Relaxed surfaces of Zn3B2O6 (P-1)

Miller indices refer to the conventional cell with roughly a = 6.5 Å, b = 8.4 Å, c = 10.1 Å, alpha = 89.8°, beta = 89.7°, gamma = 72.3°. A slab's termination, or an adsorbate's site, needn't be the most stable one. Unless it was free, the lattice is the bulk crystal's, which may come from another functional.

A (132) slab (40 B, 120 O and 60 Zn atoms), relaxed in r2SCAN:
220
Lattice="13.3348 0 0 -3.8607 15.6482 0 0 0 27.1932" pbc="T T F"
O 6.901 5.794 7.33
Zn 8.595 6.035 7.985
B 5.973 6.451 8.029
O 5.341 13.241 7.972
O 9.377 2.704 8.196
O 4.674 5.886 8.174
Zn 7.073 14.017 8.226
O 7.577 10.492 8.314
O 2.985 13.563 8.287
B 4.277 14.05 8.291
O 9.478 7.696 8.402
O 11.5 0.116 8.464
O 11.612 6.645 8.552
O -3.561 14.786 8.555
Zn 9.847 1.019 8.671
O 6.254 7.669 8.672
O 4.511 15.367 8.695
B 10.814 7.662 8.848
B 8.299 11.511 8.793
B 12.851 0.154 8.898
B 9.994 3.664 8.896
Zn 3.345 6.983 8.917
Zn 7.952 8.737 8.909
O 9.664 11.651 8.862
Zn -2.213 10.531 9.025
Zn 1.509 14.545 8.984
O -0.556 11.371 9.081
O 9.299 4.818 9.226
O 2.294 3.665 9.34
O 7.609 12.595 9.348
O 11.284 3.568 9.411
O 3.417 8.76 9.405
Zn 4.342 4.369 9.499
Zn 5.801 11.839 9.521
O 5.44 0.658 9.594
O -2.087 8.766 9.606
O -0.11 1.216 9.704
Zn -1.274 5.318 9.784
Zn 2.566 12.127 9.808
B -0.404 12.499 9.78
Zn -3.296 13.377 9.776
O 0.872 13.064 9.949
B 1.844 4.779 9.994
Zn 1.608 1.965 10.107
Zn 5.275 8.598 10.084
B 2.255 9.181 10.079
Zn 7.328 0.42 10.171
O 3.143 0.735 10.247
B 4.378 1.304 10.204
O 1.197 8.368 10.153
O 2.911 5.665 10.318
O 0.6 5.139 10.39
O -1.425 13.221 10.372
O 4.292 12.619 10.515
O 5.981 4.836 10.551
Zn 11.878 2.213 10.661
O 5.896 10.283 10.724
O 2.333 10.43 10.665
O 4.607 2.557 10.767
Zn -0.523 8.923 10.795
O 7.977 9.158 10.924
O 10.096 1.287 11.006
O 7.832 2.015 11.065
Zn 9.208 5.114 11.134
B 6.364 6.043 11.088
O 5.419 7.032 11.325
B 7.142 10.167 11.318
B 4.554 13.679 11.32
B 9.145 2.231 11.409
Zn -1.03 14.764 11.441
Zn 6.41 3.199 11.48
O 10.973 5.829 11.462
O 7.665 6.207 11.483
O 3.608 14.665 11.531
O 9.235 13.671 11.565
O 5.778 13.738 11.944
O 1.534 2.801 11.951
Zn 0.688 6.332 12.036
Zn 3.803 6.259 12.027
O -0.381 10.551 11.972
O 9.476 3.379 12.062
B 11.218 6.989 12.14
O -0.836 7.496 12.192
O 12.519 3.045 12.286
Zn 8.293 7.845 12.313
O 7.492 11.058 12.307
B 9.455 14.825 12.282
Zn 3.382 2.991 12.443
Zn 1.503 10.613 12.409
Zn 6.526 15.451 12.394
B 0.468 3.507 12.478
O -2.598 15.279 12.505
O -2.653 10.812 12.627
Zn 9.161 12.003 12.617
O 2.312 7.215 12.718
B -1.341 11.241 12.657
O 0.472 14.917 12.717
O 10.192 7.681 12.75
O 8.397 15.548 12.805
O 4.171 4.642 13.051
Zn 6.175 12.185 13.149
O 0.695 4.664 13.198
B 4.637 0.458 13.346
Zn 10.953 3.609 13.339
O 6.25 3.542 13.385
O 2.179 12.164 13.383
Zn 3.558 15.202 13.427
O 3.656 1.406 13.53
B 2.663 8.238 13.543
O -1.014 12.326 13.452
O 9.103 0.507 13.741
B 5.426 4.595 13.65
O 4.434 11.427 13.663
O 5.911 0.669 13.81
O 1.839 9.291 13.809
B 3.452 12.375 13.847
Zn 0.671 13.279 13.766
Zn 10.471 9.224 13.854
Zn 1.915 0.648 14.044
O 7.394 8.169 13.995
O 3.918 8.191 14.142
O 11.233 5.152 14.443
O 9.167 12.933 14.389
B 9.43 1.592 14.536
O 5.777 5.618 14.475
O 3.757 13.564 14.476
Zn 12.263 0.83 14.576
O 10.743 2.021 14.566
B 7.622 9.326 14.715
O 6.827 13.202 14.688
Zn 6.587 2.22 14.784
Zn 4.707 9.842 14.751
Zn -2.297 13.03 14.799
O 0.598 1.775 14.887
Zn -0.203 4.988 14.881
O 8.905 9.789 14.907
B 8.109 13.656 14.911
O 8.926 5.337 15.001
B 10.207 5.844 15.053
O -1.386 9.454 15.131
O 8.471 2.282 15.222
Zn 7.402 6.501 15.157
Zn 4.286 6.574 15.167
O 6.556 10.032 15.243
O -1.549 14.743 15.249
O 8.329 14.81 15.629
O 0.425 6.626 15.71
O 10.452 7.004 15.731
Zn 1.679 9.634 15.713
O 0.621 13.817 15.662
B -1.056 10.603 15.784
Zn 5.259 13.717 15.753
B 0.947 2.666 15.875
O 2.671 5.801 15.868
B -0.325 14.802 15.873
B 1.725 6.79 16.105
Zn -1.119 7.719 16.059
O 0.258 10.818 16.128
O -2.006 11.546 16.187
O 0.113 3.675 16.269
Zn 8.612 3.91 16.398
O 3.483 10.276 16.426
O 5.757 2.403 16.529
O 2.194 2.55 16.469
Zn 9.547 10.62 16.532
O 2.108 7.997 16.643
O 3.798 0.214 16.678
O 7.49 7.694 16.803
O 5.654 15.26 16.821
O 5.178 7.168 16.875
O 4.946 12.098 16.946
O 6.893 4.465 17.04
B 3.711 11.529 16.99
Zn 0.762 12.413 17.022
B 5.834 3.652 17.114
Zn 2.814 4.235 17.109
Zn 6.482 10.868 17.086
B 6.245 8.054 17.199
O 3.357 15.417 17.244
B 8.494 0.334 17.413
Zn 5.523 0.706 17.385
Zn 9.364 7.515 17.409
Zn 7.525 15.105 17.417
O 8.2 11.617 17.489
O 10.177 4.067 17.587
O 2.649 12.175 17.6
Zn 2.289 0.994 17.672
Zn 3.748 8.464 17.694
O 0.481 0.238 17.845
O 4.672 4.073 17.788
O 10.14 9.265 17.782
O 5.795 9.168 17.854
O -1.209 8.015 17.967
O 8.645 1.462 18.112
Zn 10.302 2.302 18.168
Zn 2.72 13.936 18.209
O 11.76 1.182 18.331
Zn 0.138 4.096 18.284
B 10.611 5.171 18.346
Zn 4.744 5.851 18.277
B -1.905 9.169 18.298
B 8.574 12.679 18.295
B -0.21 1.322 18.4
O 1.835 5.164 18.521
Zn -1.758 11.814 18.522
O -0.282 13.115 18.499
O 9.813 6.188 18.641
O 7.79 13.695 18.638
O 9.925 12.717 18.73
O 11.947 5.137 18.791
O 0.513 2.341 18.879
B -0.048 14.431 18.902
O 1.244 14.918 18.906
O 3.415 6.947 19.019
O -1.288 10.129 18.997
Zn -2.844 14.465 18.967
B 2.117 6.382 19.165
Zn -0.505 6.798 19.208
O -1.112 15.24 19.222
O 1.189 7.039 19.863

A (1-11) slab (24 B, 72 O and 36 Zn atoms), relaxed in r2SCAN:
132
Lattice="11.8516 0 0 4.6414 10.7553 0 0 0 25.8007" pbc="T T F"
O 10.768 5.981 7.241
O 8.81 2.665 7.264
O 7.761 4.649 7.344
O 6.218 6.445 7.263
Zn 9.903 4.352 7.412
O 12.317 10.671 7.438
Zn 9.286 0.806 7.573
B 7.643 3.28 7.633
O 11.05 0.438 7.951
B 7.095 5.721 7.959
O 3.139 2.663 8.081
Zn 4.734 1.743 8.267
O 6.547 2.78 8.297
B 11.357 6.501 8.335
Zn 4.73 6.681 8.283
O 10.081 10.665 8.321
Zn 1.985 4.44 8.351
B 11.503 10.64 8.475
O 12.64 6.154 8.744
O 12.384 3.319 8.903
Zn 9.489 8.922 8.86
O 3.576 5.368 8.983
B 11.324 0.586 9.248
O 10.67 7.459 9.16
Zn 1.933 1.85 9.257
O 7.421 5.909 9.291
O 10.216 4.181 9.361
O 0.763 0.458 9.762
B 11.414 3.696 9.8
O 4.959 7.818 9.79
O 11.93 10.534 9.806
O 7.9 8.918 9.999
Zn 6.152 3.365 10.129
O 10.303 0.851 10.182
O 14.559 8.453 10.204
Zn 13.456 6.835 10.346
Zn 8.829 4.998 10.353
B 3.718 5.108 10.35
Zn 6.734 7.384 10.397
Zn 13.666 10.166 10.513
B 4.032 8.439 10.576
O 4.947 1.793 10.676
O 4.941 4.73 10.85
O 2.656 2.361 11.128
O 7.828 3.436 11.091
O 2.604 5.286 11.123
Zn 6.097 0.293 11.228
O 11.599 3.533 11.158
Zn 10.532 7.624 11.164
B 8.333 9.5 11.181
O 9.685 9.402 11.453
B 3.928 2.183 11.577
Zn 5.633 10.636 11.583
O 9.209 6.319 11.746
O 4.463 9.039 11.733
Zn 10.555 1.942 11.764
O 12.295 7.379 11.835
Zn 13.363 3.784 11.854
O 7.463 10.134 12.017
O 6.895 6.652 12.208
B 8.039 3.31 12.451
O 13.674 10.321 12.484
Zn 5.738 5.099 12.609
B 8.195 6.593 12.655
O 6.98 0.72 12.893
O 11.921 1.04 12.899
O 4.249 2.389 12.901
O 9.19 2.709 12.907
B 12.616 7.592 13.146
Zn 15.073 9.085 13.191
B 8.131 0.119 13.35
O 7.137 3.864 13.317
O 13.916 7.532 13.592
O 13.348 4.05 13.784
Zn 7.447 10.401 13.947
Zn 5.615 1.487 14.037
O 8.516 6.805 13.966
O 4.496 5.145 14.068
O 11.602 7.866 14.054
B 12.241 1.246 14.224
Zn 3.326 3.549 14.217
O 11.126 4.783 14.348
Zn 10.073 3.136 14.572
B 12.478 4.684 14.619
Zn 10.279 6.561 14.637
O 9.212 10.651 14.642
O 1.662 1.068 14.672
O 6.356 8.899 14.677
O 12.983 10.748 14.709
O 15.87 9.454 14.951
O 11.223 1.636 15.125
B 4.927 5.746 15.225
Zn 7.144 4.018 15.287
Zn 14.077 6.8 15.404
Zn 11.982 9.186 15.447
Zn 7.355 7.349 15.455
B 5.242 9.076 15.451
O 5.867 2.578 15.618
O 6.252 5.731 15.597
Zn 10.017 0.064 15.672
O 12.911 5.266 15.801
O 3.555 2.971 16.038
O 8.881 3.65 15.995
O 4.001 6.366 16.011
B 9.397 10.488 16.001
O 10.595 10.004 16.44
Zn 2.385 1.579 16.544
O 13.39 8.275 16.51
B 4.845 2.843 16.553
O 10.141 6.725 16.64
O 5.383 8.816 16.818
O 3.785 0.111 16.897
Zn 11.322 5.262 16.941
O 8.171 8.031 17.057
B 9.308 3.545 17.325
Zn 6.974 9.744 17.45
O 9.623 0.649 17.504
Zn 11.436 1.686 17.533
O 10.73 3.519 17.479
Zn 4.229 7.503 17.518
B 9.454 7.683 17.466
O 1.179 0.766 17.72
O 5.12 2.991 17.85
B 13.716 8.464 17.842
B 8.527 0.149 18.168
Zn 6.883 2.623 18.228
O 8.494 3.513 18.363
Zn 10.908 9.832 18.389
O 7.36 0.764 18.537
O 14.593 7.739 18.538
O 13.05 9.536 18.456
O 10.043 8.203 18.56

A (01-2) slab (24 B, 72 O and 36 Zn atoms), relaxed in r2SCAN:
132
Lattice="6.2921 0 0 1.5942 18.6689 0 0 0 26.2209" pbc="T T F"
O 4.525 13.438 7.224
O 2.979 8.73 7.324
O 0.642 4.145 7.351
Zn 5.764 14.798 7.532
Zn 3.903 10.31 7.557
O 6.892 17.802 7.61
Zn 1.717 5.596 7.658
O 3.558 5.02 7.926
O 1.245 14.547 7.999
O 2.006 0.314 8.074
Zn 3.821 3.09 8.082
O 1.216 7.344 8.093
O 5.707 9.748 8.099
Zn 5.668 7.849 8.169
Zn 2.367 17.593 8.175
B 2.123 8.416 8.315
B 4.063 13.02 8.403
O 5.581 2.601 8.539
B 6.513 3.634 8.519
O 3.362 11.806 8.502
O 5.2 16.391 8.522
B 6.023 17.508 8.584
B 3.98 5.552 9.143
B 1.962 1.053 9.176
O 4.465 6.835 9.18
B 1.549 15.009 9.213
O 2.701 2.23 9.302
B 5.878 10.289 9.384
O 2.374 16.105 9.43
O 2.047 9.065 9.539
O 6.619 11.418 9.559
O 4.331 13.655 9.625
O 0.616 4.19 9.753
O 5.987 18.282 9.766
Zn 5.492 1.173 9.889
Zn 2.228 11.111 9.89
Zn 4.15 15.592 9.933
O 1.112 0.762 10.265
O 3.862 4.816 10.288
O 5.237 9.685 10.442
Zn 6 13.059 10.416
O 7.357 14.4 10.384
Zn 2.32 3.642 10.633
Zn 4.691 7.825 10.869
Zn 5.547 4.085 11.148
Zn 1.548 8.419 11.337
O 5.009 2.247 11.529
O 6.409 7.096 11.5
Zn 5.827 17.721 11.591
O 2.858 11.222 11.71
O 4.71 16.15 11.696
Zn 1.668 0.99 12.09
O 3.27 7.83 12.141
Zn 4.79 10.77 12.07
Zn 1.476 15.113 12.087
O 5.754 12.423 12.264
O 1.839 2.968 12.364
O 7.487 17.028 12.362
O 3.581 0.614 12.553
B 4.369 1.748 12.64
O 5.777 5.148 12.734
B 6.312 6.412 12.702
O 1.198 9.824 12.695
B 2.053 10.894 12.787
O 3.244 14.706 12.855
B 4.219 15.674 12.872
B 3.71 8.355 13.349
O 4.686 9.323 13.366
B 5.876 13.135 13.434
O 0.558 0.212 13.487
O 6.732 14.205 13.526
B 1.617 17.617 13.519
B 1.966 3.612 13.581
O 2.754 4.746 13.668
O 4.496 2.392 13.857
O 6.734 7 13.859
O 2.175 11.606 13.956
Zn 4.667 4.37 14.131
Zn 6.453 8.916 14.134
O 4.659 16.198 14.08
Zn 3.139 13.259 14.151
O 3.219 7.879 14.525
O 5.071 12.807 14.511
Zn 2.102 6.307 14.629
O 1.326 3.113 14.692
O 1.52 16.933 14.721
Zn 6.381 15.61 14.884
Zn 0.788 1.275 15.073
Zn 3.238 16.204 15.352
Zn 4.015 1.718 15.588
O 6.864 9.629 15.837
Zn 1.929 10.969 15.805
O 2.692 14.344 15.779
O 2.473 0.544 15.933
O 5.223 4.598 15.956
Zn 0.843 4.187 16.332
Zn 3.779 8.437 16.288
Zn 5.702 12.918 16.331
O 5.718 1.17 16.467
O 1.942 5.747 16.455
O 3.599 10.374 16.596
O 1.31 12.611 16.661
O 5.882 14.963 16.682
O 5.555 7.924 16.791
B 2.052 13.74 16.837
O 3.634 3.13 16.919
B 4.373 4.307 17.045
B 6.38 9.02 17.008
O 3.464 17.194 17.041
B 3.949 18.477 17.078
B 1.906 6.521 17.637
B 6.114 1.726 17.702
O 0.754 2.759 17.682
O 2.729 7.638 17.699
O 4.567 12.223 17.719
B 3.866 11.009 17.818
B 5.806 15.613 17.906
Zn 5.562 6.436 18.046
Zn 2.514 2.27 18.139
O 4.328 5.046 18.146
O 2.222 14.281 18.122
Zn 2.261 16.18 18.051
O 6.714 16.685 18.128
O 6.684 9.482 18.222
O 2.777 0.34 18.294
O 1.037 6.227 18.611
Zn 6.212 18.433 18.563
Zn 2.165 9.231 18.689
Zn 4.026 13.719 18.664
O 5.693 1.215 18.87
O 4.951 15.299 18.897
O 3.404 10.591 18.997

A (102) slab (24 B, 72 O and 36 Zn atoms), relaxed in r2SCAN:
132
Lattice="8.2341 0 0 -3.651 15.6984 0 0 0 26.0592" pbc="T T F"
O -0.137 7.597 7.454
O 5.59 3.437 7.639
Zn -0.375 5.819 7.806
O -1.213 14.859 7.881
O 3.568 11.314 7.963
Zn -2.495 13.492 8.027
O 5.908 5.698 8.27
B 3.081 12.505 8.346
O 3.91 13.629 8.323
B 5.229 4.499 8.376
O 2.859 1.391 8.516
B -0.123 8.483 8.457
O 0.318 9.728 8.468
Zn 6.434 2.167 8.632
B 2.122 0.304 8.656
O 0.474 4.447 8.694
Zn 0.279 13.813 8.723
O 1.787 12.612 8.832
O -1.173 12.378 8.93
O 6.063 0.376 9.149
Zn 4.528 10.3 9.129
O 4.248 8.402 9.188
O 4.2 4.411 9.329
Zn 5.732 7.191 9.383
O 1.062 0.193 9.592
Zn 1.249 10.882 9.582
Zn 3.296 2.742 9.696
Zn 3.911 14.974 9.737
O -0.746 8.013 9.754
B -0.164 4.21 9.857
B 3.044 8.369 9.86
B 4.977 0.454 10.029
O 7.414 3.02 10.101
O 2.389 7.186 10.051
B -1.778 12.087 10.127
O 0.586 15.024 10.236
O -2.385 10.863 10.335
O 2.619 9.557 10.443
Zn 3.525 5.679 10.534
O 4.754 1.636 10.685
Zn 0.638 6.895 10.815
O -0.243 5.195 10.859
Zn -1.076 9.491 10.988
O -1.871 13.049 11.101
O 2.023 2.926 11.213
Zn 1.118 1.222 11.296
O 5.191 6.686 11.341
O 0.235 10.855 11.408
Zn 6.289 2.427 11.584
O 3.686 14.355 11.604
Zn -0.509 14.392 11.666
O 7.532 0.991 12.053
O 2.611 5.054 12.104
Zn 6.578 5.491 12.145
B 2.006 3.817 12.247
B 4.946 7.79 12.188
O 5.914 8.735 12.339
Zn 2.268 9.16 12.346
B 3.345 15.463 12.35
Zn 4.97 13.09 12.417
O 0.662 7.98 12.49
B 0.032 11.688 12.486
O 0.593 12.945 12.49
O 2.159 0.054 12.607
O 5.734 3.879 12.703
O 3.751 7.854 12.847
O 4.398 11.402 13.212
O 2.415 15.378 13.356
O 1.407 3.504 13.452
Zn 3.179 6.166 13.643
O -0.678 6.312 13.569
B -0.117 7.569 13.574
O -0.747 11.277 13.569
B 4.804 3.793 13.709
Zn 5.881 10.096 13.713
O 2.235 10.521 13.72
B -2.091 15.44 13.812
B 3.203 11.466 13.871
Zn 1.572 13.765 13.915
O 4.268 2.567 14.006
O -2.696 14.202 13.956
Zn 0.424 4.864 14.393
Zn 5.511 1.131 14.475
O 4.463 4.902 14.455
O -0.32 8.401 14.652
O 2.958 12.57 14.718
O 1.543 0.632 14.846
Zn 2.448 2.336 14.763
O 1.786 6.208 14.958
Zn 0.991 9.766 15.071
Zn -0.723 12.361 15.245
O 0.158 14.062 15.2
O 7.046 1.922 15.375
Zn 4.624 13.578 15.525
O 5.53 9.7 15.616
O 2.3 8.393 15.724
O -0.671 4.232 15.823
B 1.693 7.17 15.932
O 4.386 0.538 15.959
B 6.823 3.104 16.03
O -2.474 12.07 16.008
B 5.105 10.888 16.199
B 0.079 15.047 16.202
Zn 4.238 4.282 16.322
O 0.661 11.244 16.305
Zn 0.27 0.816 16.363
O 2.504 3.365 16.467
Zn -1.334 8.375 16.477
Zn 2.417 12.065 16.676
O 3.949 14.846 16.73
O 5.737 3.182 16.91
Zn 3.621 8.957 16.931
O 3.902 10.854 16.871
O 1.088 6.878 17.129
O 6.362 6.644 17.227
Zn -0.364 5.444 17.336
Zn 5.366 1.391 17.428
B 1.444 3.254 17.403
O -0.559 14.81 17.365
O 0.707 2.167 17.543
O -0.403 9.529 17.591
B 0.038 10.773 17.602
O 4.239 5.628 17.736
B 5.068 6.752 17.713
B 2.92 14.757 17.683
O 2.241 13.559 17.789
Zn 2.41 5.765 18.032
O 4.581 7.942 18.096
O 1.128 4.398 18.179
Zn 0.29 13.438 18.253
O 6.21 0.121 18.42
O 0.052 11.659 18.605
